Relaxed structures from a DFT study of C on Ga's site at the As core of the 90° Shockley partial in GaAs (F-43m)

They can include metastable forms and reference structures, such as a clean host or a free molecule. Learned potentials proposed many of the starting structures, and made any amorphous part.

The defect in the dipole's cell (As288CGa287, charge -1), relaxed in r2SCAN:
576
Lattice="19.6274 -19.6999 0.0151 21.968 19.6999 -0.0305 0 0 16.0337" pbc="T T T"
As 10.986 -10.308 0.011
As 17.956 -10.297 0.005
As 24.893 -10.228 0.002
Ga 20.281 -9.459 0.005
As 20.327 -6.997 0.009
As 27.227 -6.974 0.006
Ga 22.647 -6.16 0.007
Ga 29.534 -6.182 0.019
Ga 8.607 -6.129 0.011
As 8.513 -3.669 0.012
As 15.84 -3.701 -0.003
As 22.771 -3.702 0.012
As 29.61 -3.734 0.031
Ga 3.815 -2.865 0.005
Ga 18.201 -2.882 0.005
Ga 25.09 -2.862 0.006
As 18.538 -0.436 0.006
As 25.377 -0.41 0.01
Ga 1.095 0.417 0.002
Ga 20.86 0.413 -0.005
As 21.14 2.864 0.004
As 28.106 2.861 0.019
As 14.361 2.995 -0.007
Ga 16.645 3.742 0.003
Ga 23.468 3.704 0.008
As 30.578 6.098 0.029
As 16.715 6.178 0.004
As 23.582 6.162 0.002
Ga 32.937 6.885 -0.017
Ga 19.009 6.984 -0.002
Ga 25.909 6.982 0.007
As 19.029 9.431 -0.006
As 25.948 9.442 -0.004
Ga 14.433 10.206 0.021
Ga 21.323 10.264 -0.011
Ga 28.277 10.259 0.003
As 21.286 12.722 -0.021
As 28.253 12.723 -0.014
Ga 16.7 13.408 -0.016
Ga 23.588 13.544 -0.021
Ga 18.777 16.835 -0.027
Ga 31.917 -2.966 0.118
As 3.44 -0.415 0.068
Ga 7.911 0.397 0.054
Ga 30.509 3.616 0.063
As 14.408 12.641 0.053
Ga 13.893 0.611 0.273
As 32.386 -0.556 0.368
Ga 11.647 0.605 1.306
As 34.885 -0.459 1.513
Ga 12.188 -6.068 1.938
As 12.25 -3.582 1.851
Ga 35.167 -2.936 1.918
Ga 39.208 0.433 1.937
As 10.972 2.929 1.895
Ga 8.715 7.026 1.946
As 21.914 19.272 1.937
As 16.997 -16.82 2.012
Ga 19.3 -15.99 2.008
As 19.17 -13.542 2.006
As 26.056 -13.498 1.988
Ga 14.459 -12.797 2.001
Ga 21.478 -12.718 2.005
As 14.466 -10.305 1.998
As 21.446 -10.264 2.007
As 28.326 -10.239 1.99
Ga 16.798 -9.46 2.009
Ga 30.638 -9.478 2.002
Ga 9.827 -9.419 2.016
Ga 23.75 -9.431 2.008
As 16.845 -6.988 2.018
As 23.783 -6.98 2.01
As 30.644 -7.046 2.009
As 9.839 -6.92 2.008
Ga 19.183 -6.168 2.015
Ga 26.09 -6.167 2.006
As 5.032 -3.669 2.016
As 19.313 -3.706 2.025
As 26.183 -3.714 2.007
Ga 21.651 -2.867 2.016
Ga 28.488 -2.918 2.014
Ga 14.695 -2.822 1.982
As 28.765 -0.467 1.964
As 21.93 -0.414 2.026
Ga 17.508 0.399 2.04
Ga 24.26 0.435 2.007
As 4.245 2.875 1.993
As 17.718 2.857 2.008
As 24.61 2.879 2.018
Ga 34.158 3.401 1.965
Ga 20.02 3.689 2.013
Ga 26.977 3.693 2.032
Ga 6.499 3.76 1.958
Ga 13.214 3.818 1.971
As 34.115 5.957 1.952
As 20.131 6.146 2.004
As 13.273 6.239 2.001
As 27.074 6.157 2.017
Ga 29.428 6.944 2.036
Ga 15.579 6.979 2.008
Ga 22.437 6.985 2.007
As 15.59 9.413 2.015
As 22.476 9.445 1.996
As 29.463 9.43 2.009
Ga 17.883 10.225 2.005
Ga 24.79 10.274 1.998
As 17.849 12.669 2
As 24.767 12.735 1.987
Ga 20.118 13.538 1.974
Ga 27.086 13.569 1.992
As 20.002 16.002 1.951
Ga 22.285 16.821 1.958
Ga 32.927 -6.223 2.089
Ga 7.354 -2.796 2.058
As 15.215 -0.409 2.065
Ga 4.647 0.424 2.055
As 31.688 2.723 2.081
As 32.902 -3.77 2.172
As 7.032 -0.341 2.198
Ga 31.085 0.31 2.286
As 11.757 -0.367 3.638
Ga 35.822 0.425 3.782
Ga 11.202 -2.76 3.911
As 38.156 -0.437 3.93
Ga 27.678 0.396 3.947
Ga 9.861 3.805 3.924
As 9.851 6.238 3.943
As 20.445 -16.827 4.011
Ga 22.737 -15.997 4.016
As 15.684 -13.544 4.008
As 22.622 -13.546 4.011
Ga 18.006 -12.722 4.011
Ga 24.915 -12.719 4.007
As 10.994 -10.308 4.005
As 17.98 -10.265 4.011
As 24.875 -10.273 4.009
Ga 27.172 -9.47 4
Ga 13.31 -9.415 3.994
Ga 20.3 -9.444 4.012
As 20.342 -6.987 4.014
As 27.175 -7.037 4.01
As 13.332 -6.921 3.978
Ga 29.485 -6.319 4.01
Ga 22.657 -6.154 4.013
Ga 15.689 -6.126 4.02
Ga 8.684 -6.014 4.019
As 29.481 -3.907 4.001
As 15.787 -3.657 4.035
As 22.78 -3.699 4.015
As 36.252 -3.739 3.968
As 8.709 -3.503 4.025
Ga 3.789 -2.875 4.004
Ga 18.172 -2.862 4.029
Ga 25.097 -2.87 4.011
As 3.43 -0.421 3.998
As 25.364 -0.418 4.005
Ga 1.102 0.417 3.962
As 28.149 2.828 4.031
As 35.441 2.843 3.986
As 14.285 2.865 3.96
As 21.147 2.868 4.021
As 7.576 3 3.989
Ga 16.582 3.672 4.005
Ga 23.475 3.708 4.021
Ga 37.762 3.704 3.97
As 16.686 6.127 4.008
As 30.599 6.071 4.049
As 23.592 6.17 4.012
Ga 32.953 6.881 3.973
Ga 12.142 7.024 4.003
Ga 18.986 6.95 4.008
Ga 25.921 6.999 4.014
As 19.022 9.401 4.003
As 12.139 9.453 4.009
As 25.97 9.467 4.003
Ga 14.448 10.206 4.019
Ga 21.312 10.254 3.996
Ga 28.305 10.303 4.003
As 14.436 12.638 4.044
As 21.278 12.713 3.98
As 28.312 12.787 3.992
Ga 16.698 13.503 3.988
Ga 23.578 13.537 3.985
As 23.46 15.992 3.967
Ga 18.876 16.809 3.97
As 18.515 -0.416 4.096
Ga 14.058 0.389 4.053
Ga 20.858 0.415 4.063
Ga 30.583 3.577 4.098
Ga 31.696 -3.028 4.194
Ga 8.069 0.609 4.285
As 31.179 -0.634 4.681
Ga 10.308 0.596 5.33
As 28.912 -0.604 5.799
As 34.828 -0.48 5.793
Ga 39.301 0.43 5.938
As 10.94 2.922 5.907
As 16.969 -16.823 6.009
Ga 19.278 -15.996 6.015
As 19.17 -13.541 6.018
As 26.047 -13.502 6.026
Ga 14.513 -12.712 6.013
Ga 21.478 -12.722 6.019
As 21.444 -10.266 6.019
As 28.317 -10.254 6.005
As 14.494 -10.244 6.001
Ga 30.619 -9.472 6.032
Ga 9.83 -9.42 6.014
Ga 16.826 -9.431 6.015
Ga 23.747 -9.438 6.013
As 16.869 -6.972 6.012
As 23.776 -6.988 6.019
As 30.617 -7.044 6.039
As 9.839 -6.922 6.019
Ga 19.205 -6.157 6.02
Ga 26.083 -6.189 6.018
Ga 12.185 -6.068 6.003
As 5.002 -3.696 6.005
As 19.338 -3.702 6.02
As 26.16 -3.743 6.023
As 12.236 -3.577 6.005
Ga 28.465 -3.008 5.995
Ga 21.679 -2.865 6.027
Ga 35.102 -2.941 5.966
Ga 7.313 -2.817 6.008
As 22.015 -0.419 6.042
Ga 4.46 0.412 6.044
Ga 24.346 0.433 6.04
As 4.234 2.876 6.011
As 17.693 2.856 6.02
As 24.627 2.883 6.023
Ga 13.231 3.714 5.973
Ga 20.009 3.683 6.019
Ga 26.987 3.692 6.013
Ga 34.24 3.674 6.023
Ga 6.5 3.757 6.019
As 20.123 6.143 6.016
As 34.163 6.136 5.997
As 13.257 6.166 5.994
As 27.082 6.158 6.016
Ga 8.713 7.008 5.966
Ga 15.559 6.953 6.009
Ga 22.431 6.981 6.01
Ga 29.43 6.962 6.029
As 15.583 9.394 6.016
As 22.47 9.44 6.003
As 29.463 9.442 6.009
Ga 17.874 10.223 5.997
Ga 24.784 10.266 6.003
As 17.851 12.67 5.979
As 24.754 12.724 5.992
Ga 20.129 13.524 5.989
Ga 27.071 13.551 5.988
As 20.031 15.979 5.973
Ga 22.305 16.824 5.978
As 22.007 19.284 5.961
Ga 32.919 -6.292 6.064
As 32.895 -3.866 6.111
Ga 14.65 -2.792 6.062
As 6.746 -0.405 6.087
Ga 17.327 0.41 6.091
As 31.916 2.808 6.114
As 14.932 -0.34 6.206
Ga 32.602 0.421 6.343
As 10.192 -0.394 7.642
Ga 35.954 0.37 7.798
Ga 10.82 -2.784 7.912
As 38.25 -0.444 7.941
Ga 9.874 3.772 7.928
As 20.43 -16.826 8.027
Ga 22.723 -15.996 8.027
As 15.684 -13.541 8.021
As 22.629 -13.538 8.025
Ga 18.005 -12.716 8.025
Ga 24.912 -12.674 8.019
As 10.992 -10.267 8.03
As 17.981 -10.255 8.024
As 24.89 -10.23 8.021
Ga 13.324 -9.426 8.012
Ga 20.302 -9.435 8.026
Ga 27.195 -9.424 8.01
As 13.367 -6.953 7.989
As 20.346 -6.976 8.029
As 27.223 -6.976 8.024
Ga 29.528 -6.18 8.042
Ga 8.607 -6.133 8.029
Ga 15.717 -6.148 8.02
Ga 22.667 -6.147 8.03
As 36.258 -3.803 7.952
As 8.509 -3.671 8.031
As 15.848 -3.691 8.018
As 22.801 -3.688 8.034
As 29.594 -3.725 8.039
Ga 3.817 -2.866 8.027
Ga 18.211 -2.874 8.029
Ga 25.131 -2.856 8.036
As 18.554 -0.429 8.032
As 25.568 -0.416 7.983
Ga 1.114 0.417 8.044
Ga 20.885 0.413 8.028
Ga 27.984 0.414 7.993
As 35.447 2.804 7.997
As 7.63 2.878 8
As 21.146 2.866 8.023
As 28.198 2.862 7.996
As 14.357 2.996 8.011
Ga 16.64 3.747 8.021
Ga 23.475 3.706 8.021
Ga 37.751 3.699 7.996
As 30.608 6.103 8.026
As 9.842 6.208 7.966
As 16.71 6.183 8.019
As 23.584 6.165 8.018
Ga 32.946 6.944 8.007
Ga 12.139 6.99 7.997
Ga 19.002 6.994 8.015
Ga 25.914 6.98 8.017
As 12.136 9.422 8.011
As 19.024 9.442 8.012
As 25.95 9.442 8.01
Ga 14.443 10.189 8.022
Ga 21.322 10.265 8.007
Ga 28.278 10.264 8.012
As 14.431 12.616 8.042
As 21.287 12.718 7.999
As 28.251 12.728 8.001
Ga 16.706 13.459 7.98
Ga 23.587 13.546 7.999
As 23.482 16 7.989
Ga 18.87 16.793 7.972
As 3.452 -0.416 8.095
Ga 7.897 0.394 8.076
Ga 30.601 3.616 8.075
Ga 31.92 -3.025 8.173
Ga 13.886 0.611 8.29
As 32.518 -0.639 8.584
Ga 11.641 0.604 9.323
As 34.786 -0.633 9.69
As 12.249 -3.58 9.87
As 10.97 2.928 9.914
As 16.968 -16.83 10.025
Ga 19.274 -15.993 10.032
As 19.17 -13.54 10.028
As 26.051 -13.5 10.008
Ga 14.469 -12.76 10.025
Ga 21.479 -12.715 10.028
As 14.474 -10.276 10.023
As 21.453 -10.259 10.028
As 28.314 -10.244 10.012
Ga 30.618 -9.479 10.028
Ga 9.832 -9.418 10.048
Ga 16.808 -9.443 10.031
Ga 23.758 -9.421 10.03
As 16.856 -6.974 10.038
As 23.801 -6.968 10.033
As 30.617 -7.049 10.042
As 9.841 -6.919 10.033
Ga 19.196 -6.156 10.035
Ga 12.189 -6.066 9.961
Ga 26.11 -6.146 10.032
As 5.025 -3.669 10.043
As 19.334 -3.696 10.044
As 26.23 -3.69 10.04
Ga 35.141 -3.049 9.971
Ga 21.679 -2.858 10.037
Ga 14.694 -2.819 10
As 22.018 -0.411 10.029
Ga 24.394 0.422 10.003
Ga 39.248 0.417 9.99
As 4.242 2.872 10.014
As 17.717 2.863 10.024
As 24.639 2.876 10.014
Ga 34.128 3.54 10.001
Ga 20.02 3.695 10.026
Ga 27.005 3.676 10.018
Ga 6.496 3.757 9.978
Ga 13.212 3.819 9.988
As 34.11 6.046 9.999
As 27.089 6.147 10.014
As 13.272 6.238 10.019
As 20.13 6.152 10.018
Ga 8.708 7.022 9.966
Ga 15.578 6.981 10.026
Ga 22.437 6.99 10.022
Ga 29.436 6.958 10.03
As 15.588 9.414 10.033
As 22.473 9.45 10.017
As 29.465 9.439 10.016
Ga 17.873 10.246 10.017
Ga 24.789 10.275 10.014
As 17.835 12.693 10.012
As 24.763 12.736 10.009
Ga 20.119 13.523 10.002
Ga 27.083 13.569 10.013
As 20.014 15.972 9.984
Ga 22.286 16.816 9.989
As 21.944 19.27 9.998
Ga 32.924 -6.334 10.081
Ga 28.547 -2.885 10.063
Ga 7.349 -2.799 10.08
As 15.213 -0.406 10.079
As 28.937 -0.442 10.073
Ga 4.632 0.421 10.093
Ga 17.505 0.404 10.054
As 31.701 2.779 10.118
As 32.915 -3.932 10.163
As 7.021 -0.344 10.225
Ga 31.263 0.348 10.418
As 11.757 -0.368 11.653
Ga 11.201 -2.76 11.93
As 38.017 -0.459 11.906
Ga 9.861 3.805 11.942
As 20.446 -16.828 12.027
Ga 22.738 -15.992 12.034
As 15.655 -13.583 12.025
As 22.628 -13.539 12.032
Ga 17.983 -12.743 12.029
Ga 24.921 -12.703 12.027
As 10.996 -10.316 12.049
As 17.972 -10.28 12.03
As 24.893 -10.25 12.03
Ga 13.308 -9.42 12.025
Ga 20.295 -9.449 12.031
Ga 27.19 -9.428 12.022
As 20.347 -6.989 12.033
As 27.218 -6.983 12.036
As 13.333 -6.924 12.001
Ga 29.523 -6.198 12.049
Ga 15.689 -6.127 12.04
Ga 22.666 -6.147 12.034
Ga 8.684 -6.015 12.041
As 36.237 -3.75 12.037
As 22.805 -3.692 12.037
As 8.708 -3.504 12.045
Ga 3.779 -2.875 12.036
Ga 18.174 -2.86 12.04
Ga 25.131 -2.855 12.044
As 3.408 -0.423 12.047
As 25.456 -0.407 12.042
Ga 35.561 0.298 12.035
Ga 1.07 0.41 12.035
Ga 20.878 0.414 12.047
As 35.367 2.759 11.983
As 14.286 2.865 11.976
As 21.155 2.868 12.025
As 28.134 2.868 12.05
As 7.578 2.999 12.005
Ga 16.582 3.678 12.022
Ga 23.486 3.703 12.022
Ga 37.701 3.654 11.986
As 16.684 6.133 12.028
As 9.851 6.237 11.96
As 23.597 6.166 12.019
Ga 32.953 6.869 12.038
Ga 12.141 7.024 12.021
Ga 18.984 6.957 12.021
Ga 25.927 6.991 12.018
As 19.016 9.409 12.014
As 12.137 9.451 12.025
As 25.972 9.461 12.013
Ga 14.45 10.195 12.046
Ga 21.308 10.258 12.021
Ga 28.305 10.299 12.019
As 21.268 12.718 12.017
As 28.312 12.784 12.009
Ga 16.686 13.502 12.021
Ga 23.57 13.537 12.009
As 23.449 15.992 12.004
Ga 18.854 16.814 11.976
As 29.595 -3.758 12.066
As 15.789 -3.658 12.05
As 18.528 -0.415 12.096
Ga 14.057 0.39 12.067
Ga 27.801 0.424 12.058
Ga 30.527 3.655 12.098
As 30.584 6.122 12.057
As 14.434 12.616 12.071
Ga 31.873 -2.936 12.151
As 32.463 -0.591 12.319
Ga 8.072 0.608 12.304
Ga 10.312 0.597 13.345
Ga 39.107 0.402 13.937
As 10.943 2.922 13.922
As 16.968 -16.841 13.998
Ga 19.28 -16.005 14.022
As 19.16 -13.553 14.033
As 26.053 -13.495 14.042
Ga 14.451 -12.803 14.034
Ga 21.471 -12.722 14.036
As 14.466 -10.31 14.022
As 21.446 -10.265 14.036
As 28.326 -10.242 14.021
Ga 16.799 -9.469 14.032
Ga 30.625 -9.453 14.041
Ga 9.828 -9.423 14.042
Ga 23.752 -9.424 14.031
As 16.854 -7 14.028
As 23.794 -6.971 14.039
As 9.838 -6.925 14.041
Ga 19.19 -6.173 14.033
Ga 12.184 -6.07 14.023
Ga 26.104 -6.147 14.04
As 5.005 -3.701 14.024
As 19.327 -3.714 14.03
As 12.237 -3.58 14.021
Ga 21.667 -2.873 14.033
Ga 7.314 -2.817 14.026
As 21.99 -0.423 14.039
Ga 24.31 0.434 14.027
As 4.242 2.879 14.026
As 17.697 2.856 14.031
As 24.612 2.883 14.037
Ga 34.138 3.374 14.045
Ga 13.234 3.713 13.989
Ga 20.014 3.68 14.026
Ga 26.964 3.709 14.043
Ga 6.505 3.762 14.034
As 34.12 5.942 14.05
As 20.126 6.141 14.025
As 13.26 6.163 14.009
As 27.071 6.168 14.034
Ga 8.718 7.017 13.98
Ga 15.559 6.957 14.034
Ga 22.436 6.975 14.023
As 22.472 9.435 14.019
As 29.459 9.446 14.031
Ga 17.875 10.215 14.017
Ga 24.786 10.259 14.017
As 17.844 12.658 14.004
As 24.755 12.718 14.008
Ga 20.107 13.547 14.022
Ga 27.072 13.545 14.007
As 19.986 16.015 14.011
Ga 22.272 16.832 14.007
As 21.88 19.283 14.015
As 30.637 -7.021 14.052
Ga 32.937 -6.258 14.086
As 32.947 -3.839 14.129
As 26.22 -3.693 14.053
Ga 28.533 -2.875 14.062
Ga 35.158 -2.857 14.067
Ga 14.65 -2.793 14.076
As 6.751 -0.405 14.108
As 28.889 -0.439 14.086
Ga 4.469 0.414 14.067
Ga 17.33 0.409 14.094
As 31.68 2.748 14.111
Ga 29.417 6.969 14.055
As 15.58 9.398 14.05
As 14.935 -0.341 14.217
Ga 31.288 0.296 14.226
As 34.831 -0.403 14.338
As 10.203 -0.393 15.654
Ga 10.824 -2.784 15.927
Ga 9.877 3.774 15.942
As 20.438 -16.824 16.032
Ga 22.73 -15.994 16.037
As 15.638 -13.638 16.033
As 22.631 -13.537 16.038
Ga 17.968 -12.768 16.037
Ga 24.914 -12.671 16.033
Ga 13.312 -9.452 16.024
Ga 27.198 -9.421 16.024
As 13.36 -6.972 16.003
Ga 15.708 -6.161 16.033
As 36.235 -3.867 15.999
As 37.906 -0.34 15.994
C 35.91 0.284 15.974
Ga 27.703 0.425 16.008
As 35.526 2.41 16.011
As 7.634 2.88 16.014
Ga 37.756 3.584 15.997
As 9.845 6.21 15.979
Ga 12.142 6.987 16.009
As 12.137 9.419 16.017
As 23.479 16 15.998
